Relaxed point defects in CaMn2P4O14 (P1)

Each is one defect in a periodic cell, named by the atoms that it adds and removes. Nearby atoms may have rearranged, and its site needn't be the most stable one. Unless it was free, the lattice is the bulk crystal's, which may come from another functional.

One O vacancy (Ca5Mn10O69P20), relaxed in r2SCAN+U:
104
Lattice="3.8692 6.3794 -6.6912 9.297 -0.1897 6.699 12.3862 0.4863 -13.3646" pbc="T T T"
Ca 16.149 6.604 -19.732
O 14.439 4.407 -17.064
O 15.891 5.903 -15.68
P 14.809 4.836 -15.548
O 15.416 3.579 -14.892
O 13.546 5.278 -14.911
O 19.706 5.157 -14.839
O 14.678 1.602 -12.749
O 23.381 5.99 -12.565
O 17.329 6.106 -12.584
O 10.587 3.144 -12.505
O 11.192 6.109 -12.498
O 12.996 3.702 -12.355
O 14.898 5.403 -12.315
Mn 14.875 3.48 -12.169
O 20.959 5.411 -12.165
O 16.752 3.34 -12.126
P 9.803 6.425 -12.125
P 15.996 6.444 -12.054
P 22.076 6.439 -12.027
P 11.801 3.157 -11.577
P 18.118 3.058 -11.54
O 12.106 1.772 -11.014
O 18.205 1.792 -10.707
O 15.499 0.61 -10.551
O 18.505 4.278 -10.543
O 16.063 6.536 -10.47
O 11.403 4.134 -10.411
O 8.792 3.035 -10.267
O 14.894 3.007 -10.133
P 15.175 1.708 -9.455
P 9.025 1.794 -9.462
O 20.659 3.394 -9.55
P 21.197 1.897 -9.309
P 19.275 4.152 -9.164
O 12.903 5.579 -9.073
Mn 12.184 1.411 -8.867
P 11.853 4.48 -8.907
Mn 18.244 1.353 -8.658
O 10.34 1.712 -8.671
O 19.512 5.506 -8.651
O 6.611 5.756 -8.73
O 14.049 1.145 -8.585
O 20.175 1.185 -8.456
O 16.365 1.659 -8.481
O 7.996 1.478 -8.404
O 12.522 3.215 -8.36
O 18.487 3.226 -8.249
O 10.643 4.87 -8.142
Ca 9.24 0.409 -6.637
Ca 15.406 0.372 -6.6
O 5.35 1.328 -6.084
O 17.68 1.342 -6.056
O 8.182 5.927 -5.979
O 11.518 1.37 -5.934
O 7.601 2.918 -5.769
O 18.044 5.167 -5.778
O 13.717 2.976 -5.598
Mn 5.722 3.222 -5.639
Mn 18.001 3.226 -5.58
O 16.11 3.48 -5.632
O 5.8 5.154 -5.571
O 9.987 3.534 -5.534
Mn 11.855 3.22 -5.355
O 14.403 5.859 -5.432
P 6.854 6.26 -5.443
P 12.986 6.261 -5.372
O 11.953 5.151 -5.19
P 8.77 2.981 -4.793
P 14.973 2.99 -4.719
O 9.07 1.63 -4.181
O 15.262 1.618 -4.145
O 5.807 0.199 -3.859
O 18.354 0.374 -3.792
O 8.327 4.021 -3.689
O 5.742 2.708 -3.606
O 14.727 4.016 -3.568
O 11.931 2.624 -3.375
P 5.841 1.434 -2.842
P 12.067 1.31 -2.679
Mn 9.025 1.074 -2.116
P 8.588 4.297 -2.145
O 9.667 5.379 -2.094
Mn 15.292 1.226 -2.023
Mn 2.833 1.265 -2.032
O 7.124 1.264 -2.021
P 14.827 4.469 -2.031
O 10.895 0.908 -1.766
O 4.751 1.118 -1.809
O 13.26 1.103 -1.762
O 9.19 2.988 -1.576
O 13.488 4.996 -1.642
O 15.252 3.233 -1.252
Ca 6.294 0.11 -0.024
O 8.645 0.764 0.168
Ca 12.314 0.291 0.27
Mn 8.82 2.946 0.554
O 6.757 2.555 0.721
O 10.833 2.485 0.909
O 13.119 3.434 1.169
P 11.937 2.758 1.901
O 8.871 0.888 2.591
O 12.368 1.455 2.563
O 10.165 1.423 4.685

One Mn vacancy (Ca5Mn9O70P20, net moment 3 μB), relaxed in r2SCAN+U:
104
Lattice="3.8692 6.3794 -6.6912 9.297 -0.1897 6.699 12.3862 0.4863 -13.3646" pbc="T T T"
O 14.714 4.413 -16.792
P 14.787 4.848 -15.254
O 15.856 5.931 -15.229
O 19.755 5.273 -15.012
O 13.442 5.29 -14.821
O 15.271 3.578 -14.46
O 14.767 1.562 -12.803
O 11.197 6.137 -12.578
O 17.484 6.128 -12.596
O 23.635 6.068 -12.555
O 10.689 3.208 -12.4
O 13.11 3.595 -12.447
O 21.179 5.428 -12.382
Mn 15.019 3.404 -12.328
O 15.048 5.306 -12.253
O 16.862 3.288 -12.234
P 22.28 6.463 -12.152
O 19.267 3.795 -12.108
P 16.129 6.412 -12.095
P 9.859 6.438 -12.034
P 11.937 3.212 -11.527
P 18.133 3.072 -11.349
O 12.153 1.847 -10.901
O 15.579 0.65 -10.61
O 8.779 2.976 -10.478
O 14.844 3.04 -10.492
O 11.735 4.312 -10.422
O 21.137 2.997 -10.132
O 17.875 3.848 -9.999
P 8.97 1.733 -9.624
P 15.162 1.81 -9.59
O 13.941 1.255 -8.829
Mn 12.094 1.452 -8.847
P 11.819 4.573 -8.83
O 10.201 1.753 -8.705
O 6.673 5.635 -8.728
O 12.877 5.677 -8.713
O 18.97 5.688 -8.724
O 7.853 1.361 -8.646
O 16.227 1.963 -8.578
P 17.911 4.571 -8.578
O 20.326 1.322 -8.355
O 10.48 4.944 -8.313
O 12.363 3.273 -8.214
O 16.557 5.077 -8.237
O 18.39 3.499 -7.569
Ca 15.548 0.547 -6.764
Ca 21.648 0.382 -6.695
Ca 9.238 0.531 -6.664
Ca 10.104 6.386 -6.59
O 11.573 1.267 -6.057
O 17.801 1.378 -6.057
O 5.309 1.302 -5.979
O 8.097 5.701 -6.05
O 14.333 5.871 -5.823
O 13.792 2.928 -5.708
Mn 18.112 3.22 -5.733
O 9.956 3.325 -5.723
O 16.199 3.431 -5.718
O 7.528 2.921 -5.619
Mn 11.892 3.166 -5.603
O 11.928 5.089 -5.612
Mn 5.636 3.202 -5.476
O 18.098 5.132 -5.473
O 5.689 5.154 -5.518
P 6.842 6.168 -5.447
P 12.969 6.211 -5.366
P 8.806 2.954 -4.78
P 15.032 2.997 -4.808
O 15.307 1.651 -4.164
O 9.051 1.623 -4.098
O 18.449 0.301 -3.875
O 6.077 0.311 -3.781
O 12.307 0.283 -3.836
O 8.658 4.104 -3.704
O 14.75 4.082 -3.708
O 11.869 2.737 -3.57
O 5.731 2.777 -3.455
P 12.095 1.477 -2.799
P 5.904 1.485 -2.72
Mn 15.223 1.216 -2.086
P 8.707 4.309 -2.126
P 14.908 4.35 -2.121
Mn 2.849 1.176 -1.997
Mn 9.054 1.178 -1.99
O 13.333 1.452 -1.887
O 4.759 1.106 -1.777
O 10.971 1.071 -1.837
O 7.142 1.386 -1.818
O 9.604 5.515 -1.843
O 13.585 4.71 -1.555
O 9.217 3.025 -1.496
O 15.456 3.041 -1.522
Ca 12.366 0.163 0.084
O 8.499 1.074 0.623
O 10.64 2.732 1.204
O 13.044 3.263 1.201
Mn 8.736 2.995 1.318
P 11.892 2.75 2.074
O 6.013 1.137 2.192
O 12.227 1.385 2.652
O 9.089 0.056 2.883
P 8.94 1.217 3.988
O 10.304 1.172 4.766
